Relaxed structures: Pm-3m Ca3PN(110) on P3221 SiO2(10-11)

2 cells of Ca3PN(110) on 2 of SiO2(10-11), with [001] along [1-210]; the film is strained by +3.8% and +3.0% in the plane and −1.5% along its normal. The learned potential PET-MAD placed the film on the substrate, for up to three pairs of terminations. DFT then relaxed up to 6 Å on each side of the interface, with the rest of the substrate held and the rest of the film rigid, and the same atoms of each slab alone.

The interface (42 Ca, 14 N, 72 O, 14 P and 36 Si atoms), relaxed in r2SCAN+rVV10:
178
Lattice="4.874 0 0 0 13.6808 0 0 0 56" pbc="T T F"
O 3.217 0.142 7.067
O 0.78 6.982 7.067
O 3.18 5.485 7.214
O 0.743 12.325 7.214
Si 2.142 6.693 7.678
Si 4.579 13.533 7.678
O 1.702 3.316 7.799
O 4.139 10.157 7.799
Si 2.88 4.304 8.257
Si 0.443 11.144 8.257
O 0.51 1.047 8.412
O 2.947 7.887 8.412
Si 0.67 2.579 8.805
O 4.133 3.442 8.822
Si 3.107 9.419 8.805
O 1.696 10.282 8.822
O 1.983 5.482 9.256
O 4.42 12.323 9.256
O 1.455 2.608 10.254
O 3.892 9.449 10.254
O 3.413 0.697 10.625
Si 1.172 5.924 10.646
O 0.976 7.538 10.625
Si 3.609 12.764 10.646
O 4.59 5.261 10.847
O 2.153 12.101 10.847
Si 2.519 1.904 11.264
Si 0.082 8.745 11.264
O 3.544 3.045 11.843
O 2.13 5.372 11.822
O 1.107 9.886 11.843
O 4.567 12.213 11.822
Si 3.569 4.657 11.97
Si 1.132 11.497 11.97
O 1.675 1.264 12.48
O 4.112 8.105 12.48
O 4.112 5.041 13.438
O 1.675 11.881 13.438
Si 1.132 1.648 13.948
Si 3.569 8.488 13.948
O 4.529 1.033 14.143
O 1.107 3.26 14.075
O 2.092 7.874 14.143
O 3.544 10.1 14.075
Si 0.173 4.455 14.62
Si 2.61 11.295 14.62
O 2.092 1.036 15.096
O 4.529 7.876 15.096
O 1.107 5.65 15.165
O 3.544 12.49 15.165
Si 3.569 0.421 15.291
Si 1.132 7.262 15.291
O 4.112 3.869 15.801
O 1.675 10.709 15.801
O 4.112 0.805 16.76
O 1.675 7.645 16.76
Si 3.569 4.253 17.269
Si 1.132 11.093 17.269
O 3.544 5.864 17.396
O 1.107 12.705 17.396
O 2.092 3.638 17.465
O 4.529 10.478 17.465
Si 0.173 0.219 17.941
Si 2.61 7.059 17.941
O 4.529 3.641 18.418
O 2.092 10.481 18.418
O 1.107 1.414 18.486
O 3.544 8.255 18.486
Si 1.132 3.026 18.613
Si 3.569 9.866 18.613
O 1.675 6.474 19.123
O 4.112 13.314 19.123
O 1.675 3.41 20.081
O 4.112 10.25 20.081
O 4.454 6.178 20.622
Si 1.065 6.812 20.567
Si 3.561 13.634 20.607
O 3.441 1.557 20.802
O 1.009 8.409 20.781
O 2.115 12.946 20.782
Si 2.563 2.811 21.283
Si 0.092 9.624 21.319
O 2.024 6.149 21.695
O 4.56 13.049 21.735
O 3.544 3.981 21.807
Si 3.536 5.601 21.817
O 1.062 10.783 21.88
Si 1.144 12.395 21.955
O 1.506 2.395 22.429
O 4.036 9.062 22.528
O 4.219 6.074 23.191
O 1.71 12.807 23.404
O 4.213 1.957 23.863
Si 0.822 2.581 23.853
Si 3.576 9.374 24.054
O 3.498 10.984 24.177
O 0.765 4.122 24.401
O 2.178 8.614 24.368
Si 4.669 5.448 24.605
Si 2.571 12.215 24.665
O 1.781 1.849 24.984
O 3.501 13.495 25.134
O 4.589 8.832 25.213
Si 3.437 1.483 25.267
O 0.779 6.526 25.342
O 3.446 5.183 25.576
Si 1.182 8.138 25.59
O 1.605 11.825 25.869
Ca 0.86 0.157 26.645
Ca 1.9 3.866 26.671
Ca 3.717 7.081 26.973
N 1.632 8.301 27.187
Ca 1.602 10.632 27.74
N 1.437 1.884 28.283
Ca 3.852 1.875 28.532
P 3.986 12.454 28.555
P 3.84 4.972 28.806
Ca 1.41 6.963 29.809
Ca 1.508 13.655 29.897
Ca 1.391 3.539 29.969
Ca 3.912 11.595 31.292
N 1.433 5.263 31.565
Ca 3.866 5.277 31.648
N 1.463 12.064 31.617
P 3.868 1.952 31.734
P 3.893 8.401 31.808
Ca 1.447 0.057 33.169
Ca 1.447 3.477 33.169
Ca 1.447 6.897 33.169
Ca 1.447 10.318 33.169
N 1.447 1.767 34.805
Ca 3.884 1.767 34.805
P 3.884 5.187 34.805
N 1.447 8.607 34.805
Ca 3.884 8.607 34.805
P 3.884 12.028 34.805
Ca 1.447 0.057 36.441
Ca 1.447 3.477 36.441
Ca 1.447 6.897 36.441
Ca 1.447 10.318 36.441
P 3.884 1.767 38.077
N 1.447 5.187 38.077
Ca 3.884 5.187 38.077
P 3.884 8.607 38.077
N 1.447 12.028 38.077
Ca 3.884 12.028 38.077
Ca 1.447 0.057 39.713
Ca 1.447 3.477 39.713
Ca 1.447 6.897 39.713
Ca 1.447 10.318 39.713
N 1.447 1.767 41.349
Ca 3.884 1.767 41.349
P 3.884 5.187 41.349
N 1.447 8.607 41.349
Ca 3.884 8.607 41.349
P 3.884 12.028 41.349
Ca 1.447 0.057 42.985
Ca 1.447 3.477 42.985
Ca 1.447 6.897 42.985
Ca 1.447 10.318 42.985
P 3.881 1.798 44.46
P 3.881 8.638 44.46
Ca 3.885 5.187 44.61
Ca 3.885 12.027 44.61
N 1.445 5.242 44.65
N 1.445 12.082 44.65
Ca 1.446 0.492 45.879
Ca 1.446 7.332 45.879
Ca 1.442 4.02 46.714
Ca 1.442 10.86 46.714
Ca 3.881 1.925 47.584
Ca 3.881 8.765 47.584
P 3.878 5.654 47.692
P 3.878 12.494 47.692
N 1.441 1.817 47.764
N 1.441 8.657 47.764
Ca 1.441 6.81 48.989
Ca 1.441 13.65 48.989

The strained slab of Pm-3m Ca3PN(110) alone (42 Ca, 14 N and 14 P atoms), relaxed in r2SCAN+rVV10:
70
Lattice="4.874 0 0 0 13.6808 0 0 0 35.84" pbc="T T F"
Ca 1.438 6.698 7.003
Ca 1.438 13.538 7.003
N 1.439 1.745 8.177
N 1.44 8.586 8.178
Ca 3.876 1.891 8.346
P 3.876 5.574 8.273
Ca 3.876 8.732 8.346
P 3.876 12.415 8.273
Ca 1.439 3.951 9.315
Ca 1.44 10.791 9.314
Ca 1.44 0.463 10.092
Ca 1.44 7.303 10.092
N 1.441 5.23 11.329
N 1.44 12.071 11.329
Ca 3.877 5.156 11.383
Ca 3.877 11.996 11.383
P 3.877 1.814 11.477
P 3.877 8.654 11.477
Ca 1.442 0.039 13.012
Ca 1.442 3.459 13.012
Ca 1.442 6.879 13.012
Ca 1.442 10.299 13.012
N 1.442 1.749 14.648
Ca 3.879 1.749 14.648
P 3.879 5.169 14.648
N 1.442 8.589 14.648
Ca 3.879 8.589 14.648
P 3.879 12.009 14.648
Ca 1.442 0.039 16.284
Ca 1.442 3.459 16.284
Ca 1.442 6.879 16.284
Ca 1.442 10.299 16.284
P 3.879 1.749 17.92
N 1.442 5.169 17.92
Ca 3.879 5.169 17.92
P 3.879 8.589 17.92
N 1.442 12.009 17.92
Ca 3.879 12.009 17.92
Ca 1.442 0.039 19.556
Ca 1.442 3.459 19.556
Ca 1.442 6.879 19.556
Ca 1.442 10.299 19.556
N 1.442 1.749 21.192
Ca 3.879 1.749 21.192
P 3.879 5.169 21.192
N 1.442 8.589 21.192
Ca 3.879 8.589 21.192
P 3.879 12.009 21.192
Ca 1.442 0.039 22.828
Ca 1.442 3.459 22.828
Ca 1.442 6.879 22.828
Ca 1.442 10.299 22.828
P 3.876 1.78 24.303
P 3.876 8.62 24.303
N 1.439 5.224 24.494
Ca 3.879 5.169 24.453
Ca 3.879 12.009 24.453
N 1.439 12.064 24.494
Ca 1.44 0.474 25.723
Ca 1.44 7.314 25.723
Ca 1.436 4.002 26.557
Ca 1.436 10.842 26.557
Ca 3.876 1.907 27.427
Ca 3.876 8.747 27.427
P 3.873 5.635 27.535
P 3.873 12.476 27.535
N 1.436 1.799 27.608
N 1.436 8.639 27.608
Ca 1.435 6.792 28.833
Ca 1.435 13.632 28.833

The interface (42 Ca, 14 N, 72 O, 14 P and 36 Si atoms), relaxed in r2SCAN+rVV10:
178
Lattice="4.874 0 0 0 13.6808 0 0 0 56" pbc="T T F"
O 4.256 2.595 6.595
O 1.819 9.435 6.595
Si 3.633 3.105 7.888
Si 1.196 9.945 7.888
O 3.651 4.836 8.087
O 1.214 11.677 8.087
O 2.072 2.795 8.275
O 4.509 9.635 8.275
O 1.151 0.482 9.146
Si 3.029 5.871 9.05
O 3.588 7.322 9.146
Si 0.592 12.712 9.05
Si 1.095 2.146 9.337
O 4.458 2.668 9.284
Si 3.532 8.986 9.337
O 2.021 9.509 9.284
O 1.733 5.514 9.893
O 4.17 12.354 9.893
O 1.631 2.411 10.845
O 4.068 9.251 10.845
Si 1.123 5.906 11.367
Si 3.56 12.747 11.367
O 3.544 0.659 11.47
O 4.487 5.304 11.462
O 1.107 7.499 11.47
O 2.05 12.145 11.462
Si 2.595 1.862 11.996
Si 0.158 8.702 11.996
O 3.544 3.045 12.541
O 2.075 5.252 12.482
O 1.107 9.886 12.541
O 4.512 12.092 12.482
Si 3.569 4.657 12.668
Si 1.132 11.497 12.668
O 1.675 1.264 13.178
O 4.112 8.105 13.178
O 4.112 5.041 14.136
O 1.675 11.881 14.136
Si 1.132 1.648 14.646
Si 3.569 8.488 14.646
O 4.529 1.033 14.841
O 1.107 3.26 14.773
O 2.092 7.874 14.841
O 3.544 10.1 14.773
Si 0.173 4.455 15.318
Si 2.61 11.295 15.318
O 2.092 1.036 15.794
O 4.529 7.876 15.794
O 1.107 5.65 15.863
O 3.544 12.49 15.863
Si 3.569 0.421 15.989
Si 1.132 7.262 15.989
O 4.112 3.869 16.499
O 1.675 10.709 16.499
O 4.112 0.805 17.458
O 1.675 7.645 17.458
Si 3.569 4.253 17.968
Si 1.132 11.093 17.968
O 3.544 5.864 18.094
O 1.107 12.705 18.094
O 2.092 3.638 18.163
O 4.529 10.478 18.163
Si 0.173 0.219 18.639
Si 2.61 7.059 18.639
O 4.529 3.641 19.116
O 2.092 10.481 19.116
O 1.107 1.414 19.184
O 3.544 8.255 19.184
Si 1.132 3.026 19.311
Si 3.569 9.866 19.311
O 1.675 6.474 19.821
O 4.112 13.314 19.821
O 1.675 3.41 20.779
O 4.112 10.25 20.779
Si 1.091 6.785 21.289
Si 3.52 13.625 21.294
O 4.497 6.126 21.391
O 2.063 12.934 21.364
O 3.377 1.534 21.547
O 1.011 8.391 21.472
Si 2.5 2.799 22.034
Si 0.118 9.625 21.992
O 2.072 6.162 22.408
O 4.516 12.986 22.392
O 3.511 3.943 22.554
Si 3.561 5.56 22.589
O 1.092 10.777 22.552
Si 1.133 12.401 22.576
O 1.441 2.413 23.184
O 4.039 9.106 23.197
O 4.203 6.017 23.985
O 1.796 12.845 23.968
Si 0.912 2.419 24.711
Si 3.571 9.352 24.714
O 4.481 1.45 24.782
O 2.257 8.474 24.986
O 3.326 10.916 25.041
O 0.523 3.914 25.269
Si 2.076 12.049 25.399
Si 4.513 5.392 25.481
O 2.059 1.846 25.693
O 4.713 8.917 25.822
O 0.939 6.407 25.93
Si 3.469 1.091 26.016
Si 1.169 7.992 26.072
O 3.131 13.155 26.159
Ca 4.639 11.192 27.151
O 4.066 1.523 27.417
O 1.661 8.179 27.627
Ca 4.609 3.648 27.659
Ca 2.222 5.854 28.274
Ca 2.265 13.062 28.543
P 2.25 9.57 28.692
N 4.578 5.822 28.831
N 4.724 12.677 28.874
P 2.082 2.957 29.262
Ca 4.745 7.986 29.684
Ca 4.596 1.182 29.77
Ca 4.795 11.299 30.606
Ca 4.593 4.534 30.661
Ca 2.248 9.022 31.947
N 4.676 9.108 31.864
Ca 2.194 2.283 32.013
N 4.631 2.283 31.987
P 2.282 12.353 32.162
P 2.179 5.656 32.277
Ca 4.655 0.498 33.596
Ca 4.655 3.919 33.596
Ca 4.655 7.339 33.596
Ca 4.655 10.759 33.596
P 2.218 2.208 35.232
Ca 2.218 5.629 35.232
N 4.655 5.629 35.232
P 2.218 9.049 35.232
Ca 2.218 12.469 35.232
N 4.655 12.469 35.232
Ca 4.655 0.498 36.868
Ca 4.655 3.919 36.868
Ca 4.655 7.339 36.868
Ca 4.655 10.759 36.868
Ca 2.218 2.208 38.504
N 4.655 2.208 38.504
P 2.218 5.629 38.504
Ca 2.218 9.049 38.504
N 4.655 9.049 38.504
P 2.218 12.469 38.504
Ca 4.655 0.498 40.141
Ca 4.655 3.919 40.141
Ca 4.655 7.339 40.141
Ca 4.655 10.759 40.141
P 2.218 2.208 41.776
Ca 2.218 5.629 41.776
N 4.655 5.629 41.776
P 2.218 9.049 41.776
Ca 2.218 12.469 41.776
N 4.655 12.469 41.776
Ca 4.655 0.498 43.413
Ca 4.655 3.919 43.413
Ca 4.655 7.339 43.413
Ca 4.655 10.759 43.413
P 2.215 5.659 44.888
P 2.215 12.5 44.888
Ca 2.219 2.208 45.038
Ca 2.219 9.048 45.038
N 4.653 2.263 45.078
N 4.653 9.104 45.078
Ca 4.654 4.354 46.307
Ca 4.654 11.194 46.307
Ca 4.65 1.041 47.142
Ca 4.65 7.881 47.142
Ca 2.216 5.787 48.012
Ca 2.216 12.627 48.012
P 2.212 2.675 48.119
P 2.212 9.515 48.119
N 4.649 5.678 48.192
N 4.649 12.519 48.192
Ca 4.649 3.831 49.417
Ca 4.649 10.672 49.417
